Relaxed structures: MnFeB2

Biaxial strain was applied to MnFeB2 in the (001) plane. Positive strain is tensile. Indices refer to the conventional cell of the ordered crystal (Amm2). The atoms and the rest of the lattice relaxed, so that the only stress is the imposed one.

MnFeB2 (Amm2), spin-polarized, relaxed in AM05 (VASP):
{"group": "Amm2", "cell": {"a": 2.931, "b": 2.886, "c": 7.472}, "sites": [["B", "2a", 0, 0, 0.7118], ["B", "2b", 0.5, 0, 0.5722], ["Fe", "2b", 0.5, 0, 0.2852], ["Mn", "2a", 0, 0, 0.0008]]}

MnFeB2 (Amm2), spin-polarized, relaxed in HSE06 (our DFT code):
{"group": "Amm2", "cell": {"a": 2.945, "b": 2.981, "c": 7.769}, "sites": [["B", "2a", 0, 0, 0.2918], ["B", "2b", 0.5, 0, 0.4199], ["Fe", "2b", 0.5, 0, 0.7108], ["Mn", "2a", 0, 0, 0.0074]]}

MnFeB2 (Amm2), spin-polarized, relaxed in HISS (our DFT code):
{"group": "Amm2", "cell": {"a": 2.945, "b": 3.032, "c": 7.798}, "sites": [["B", "2a", 0, 0, 0.2927], ["B", "2b", 0.5, 0, 0.4173], ["Fe", "2b", 0.5, 0, 0.7125], ["Mn", "2a", 0, 0, 0.0074]]}

MnFeB2 (Amm2), spin-polarized, relaxed in LDA (CP2K):
{"group": "Amm2", "cell": {"a": 2.901, "b": 2.877, "c": 7.413}, "sites": [["B", "2a", 0, 0, 0.7113], ["B", "2b", 0.5, 0, 0.5725], ["Fe", "2b", 0.5, 0, 0.2858], ["Mn", "2a", 0, 0, 0.0005]]}

MnFeB2 (Amm2), +1.5% biaxial strain in the (001) plane, spin-polarized, relaxed in r2SCAN (our DFT code):
{"group": "Amm2", "cell": {"a": 2.972, "b": 3.007, "c": 7.609}, "sites": [["B", "2a", 0, 0, 0.2913], ["B", "2b", 0.5, 0, 0.4228], ["Fe", "2b", 0.5, 0, 0.7106], ["Mn", "2a", 0, 0, 0.0052]]}

MnFeB2 (Amm2), +1.5% biaxial strain in the (001) plane, spin-polarized, relaxed in PBEsol (our DFT code):
{"group": "Amm2", "cell": {"a": 2.975, "b": 2.939, "c": 7.39}, "sites": [["B", "2a", 0, 0, 0.7116], ["B", "2b", 0.5, 0, 0.5723], ["Fe", "2b", 0.5, 0, 0.2848], ["Mn", "2a", 0, 0, 0.0014]]}

MnFeB2 (Amm2), +1.5% biaxial strain in the (001) plane, spin-polarized, relaxed in AM05 (VASP):
{"group": "Amm2", "cell": {"a": 2.975, "b": 2.929, "c": 7.4}, "sites": [["B", "2a", 0, 0, 0.7117], ["B", "2b", 0.5, 0, 0.5723], ["Fe", "2b", 0.5, 0, 0.2848], ["Mn", "2a", 0, 0, 0.0013]]}

MnFeB2 (Amm2), +1.5% biaxial strain in the (001) plane, spin-polarized, relaxed in HSE06 (our DFT code):
{"group": "Amm2", "cell": {"a": 2.988, "b": 3.028, "c": 7.724}, "sites": [["B", "2a", 0, 0, 0.2921], ["B", "2b", 0.5, 0, 0.4196], ["Fe", "2b", 0.5, 0, 0.7113], ["Mn", "2a", 0, 0, 0.0069]]}

MnFeB2 (Amm2), +1.5% biaxial strain in the (001) plane, spin-polarized, relaxed in HISS (our DFT code):
{"group": "Amm2", "cell": {"a": 2.989, "b": 3.076, "c": 7.775}, "sites": [["B", "2a", 0, 0, 0.294], ["B", "2b", 0.5, 0, 0.4166], ["Fe", "2b", 0.5, 0, 0.713], ["Mn", "2a", 0, 0, 0.0064]]}

MnFeB2 (Amm2), +3% biaxial strain in the (001) plane, spin-polarized, relaxed in r2SCAN (our DFT code):
{"group": "Amm2", "cell": {"a": 3.016, "b": 3.051, "c": 7.563}, "sites": [["B", "2a", 0, 0, 0.2916], ["B", "2b", 0.5, 0, 0.4225], ["Fe", "2b", 0.5, 0, 0.7109], ["Mn", "2a", 0, 0, 0.0049]]}

MnFeB2 (Amm2), +3% biaxial strain in the (001) plane, spin-polarized, relaxed in PBEsol (our DFT code):
{"group": "Amm2", "cell": {"a": 3.019, "b": 2.983, "c": 7.326}, "sites": [["B", "2a", 0, 0, 0.7115], ["B", "2b", 0.5, 0, 0.5725], ["Fe", "2b", 0.5, 0, 0.2844], ["Mn", "2a", 0, 0, 0.0018]]}

MnFeB2 (Amm2), +3% biaxial strain in the (001) plane, spin-polarized, relaxed in AM05 (VASP):
{"group": "Amm2", "cell": {"a": 3.019, "b": 2.973, "c": 7.336}, "sites": [["B", "2a", 0, 0, 0.7116], ["B", "2b", 0.5, 0, 0.5725], ["Fe", "2b", 0.5, 0, 0.2844], ["Mn", "2a", 0, 0, 0.0017]]}

MnFeB2 (Amm2), +3% biaxial strain in the (001) plane, spin-polarized, relaxed in HSE06 (our DFT code):
{"group": "Amm2", "cell": {"a": 3.032, "b": 3.073, "c": 7.695}, "sites": [["B", "2a", 0, 0, 0.293], ["B", "2b", 0.5, 0, 0.4187], ["Fe", "2b", 0.5, 0, 0.7119], ["Mn", "2a", 0, 0, 0.0063]]}

MnFeB2 (Amm2), +3% biaxial strain in the (001) plane, spin-polarized, relaxed in HISS (our DFT code):
{"group": "Amm2", "cell": {"a": 3.033, "b": 3.122, "c": 7.761}, "sites": [["B", "2a", 0, 0, 0.2956], ["B", "2b", 0.5, 0, 0.4154], ["Fe", "2b", 0.5, 0, 0.7133], ["Mn", "2a", 0, 0, 0.0057]]}

MnFeB2 (Amm2), +4.5% biaxial strain in the (001) plane, spin-polarized, relaxed in r2SCAN (our DFT code):
{"group": "Amm2", "cell": {"a": 3.06, "b": 3.095, "c": 7.52}, "sites": [["B", "2a", 0, 0, 0.292], ["B", "2b", 0.5, 0, 0.4222], ["Fe", "2b", 0.5, 0, 0.7112], ["Mn", "2a", 0, 0, 0.0045]]}

MnFeB2 (Amm2), +4.5% biaxial strain in the (001) plane, spin-polarized, relaxed in PBEsol (our DFT code):
{"group": "Amm2", "cell": {"a": 3.063, "b": 3.026, "c": 7.268}, "sites": [["B", "2a", 0, 0, 0.7112], ["B", "2b", 0.5, 0, 0.5728], ["Fe", "2b", 0.5, 0, 0.2839], ["Mn", "2a", 0, 0, 0.0023]]}

MnFeB2 (Amm2), +4.5% biaxial strain in the (001) plane, spin-polarized, relaxed in AM05 (VASP):
{"group": "Amm2", "cell": {"a": 3.063, "b": 3.016, "c": 7.278}, "sites": [["B", "2a", 0, 0, 0.7113], ["B", "2b", 0.5, 0, 0.5728], ["Fe", "2b", 0.5, 0, 0.2839], ["Mn", "2a", 0, 0, 0.0021]]}

MnFeB2 (Amm2), +4.5% biaxial strain in the (001) plane, spin-polarized, relaxed in HSE06 (our DFT code):
{"group": "Amm2", "cell": {"a": 3.076, "b": 3.118, "c": 7.671}, "sites": [["B", "2a", 0, 0, 0.2937], ["B", "2b", 0.5, 0, 0.4182], ["Fe", "2b", 0.5, 0, 0.7125], ["Mn", "2a", 0, 0, 0.0055]]}

MnFeB2 (Amm2), +4.5% biaxial strain in the (001) plane, spin-polarized, relaxed in HISS (our DFT code) (doubtful):
{"group": "Amm2", "cell": {"a": 3.078, "b": 3.167, "c": 7.751}, "sites": [["B", "2a", 0, 0, 0.2969], ["B", "2b", 0.5, 0, 0.4143], ["Fe", "2b", 0.5, 0, 0.7134], ["Mn", "2a", 0, 0, 0.0053]]}

MnFeB2 (Amm2), +4.5% biaxial strain in the (001) plane, spin-polarized, relaxed in LDA (CP2K):
{"group": "Amm2", "cell": {"a": 3.032, "b": 3.007, "c": 7.216}, "sites": [["B", "2a", 0, 0, 0.7109], ["B", "2b", 0.5, 0, 0.5731], ["Fe", "2b", 0.5, 0, 0.2844], ["Mn", "2a", 0, 0, 0.0017]]}

MnFeB2 (Amm2), +4.5% biaxial strain in the (001) plane, other dimensions held, spin-polarized, relaxed in r2SCAN (our DFT code):
{"group": "Amm2", "cell": {"a": 3.06, "b": 3.095, "c": 7.658}, "sites": [["B", "2a", 0, 0, 0.2925], ["B", "2b", 0.5, 0, 0.4212], ["Fe", "2b", 0.5, 0, 0.7111], ["Mn", "2a", 0, 0, 0.0051]]}

MnFeB2 (Amm2), +4.5% biaxial strain in the (001) plane, other dimensions held, spin-polarized, relaxed in PBEsol (our DFT code):
{"group": "Amm2", "cell": {"a": 3.063, "b": 3.026, "c": 7.462}, "sites": [["B", "2a", 0, 0, 0.7106], ["B", "2b", 0.5, 0, 0.5732], ["Fe", "2b", 0.5, 0, 0.2843], ["Mn", "2a", 0, 0, 0.002]]}

MnFeB2 (Amm2), +4.5% biaxial strain in the (001) plane, other dimensions held, spin-polarized, relaxed in AM05 (VASP):
{"group": "Amm2", "cell": {"a": 3.063, "b": 3.016, "c": 7.472}, "sites": [["B", "2a", 0, 0, 0.7107], ["B", "2b", 0.5, 0, 0.5732], ["Fe", "2b", 0.5, 0, 0.2841], ["Mn", "2a", 0, 0, 0.002]]}

MnFeB2 (Amm2), +4.5% biaxial strain in the (001) plane, other dimensions held, spin-polarized, relaxed in HSE06 (our DFT code):
{"group": "Amm2", "cell": {"a": 3.076, "b": 3.118, "c": 7.771}, "sites": [["B", "2a", 0, 0, 0.2941], ["B", "2b", 0.5, 0, 0.4174], ["Fe", "2b", 0.5, 0, 0.7127], ["Mn", "2a", 0, 0, 0.0057]]}

MnFeB2 (Amm2), +4.5% biaxial strain in the (001) plane, other dimensions held, spin-polarized, relaxed in HISS (our DFT code):
{"group": "Amm2", "cell": {"a": 3.078, "b": 3.167, "c": 7.798}, "sites": [["B", "2a", 0, 0, 0.2974], ["B", "2b", 0.5, 0, 0.4139], ["Fe", "2b", 0.5, 0, 0.7133], ["Mn", "2a", 0, 0, 0.0053]]}
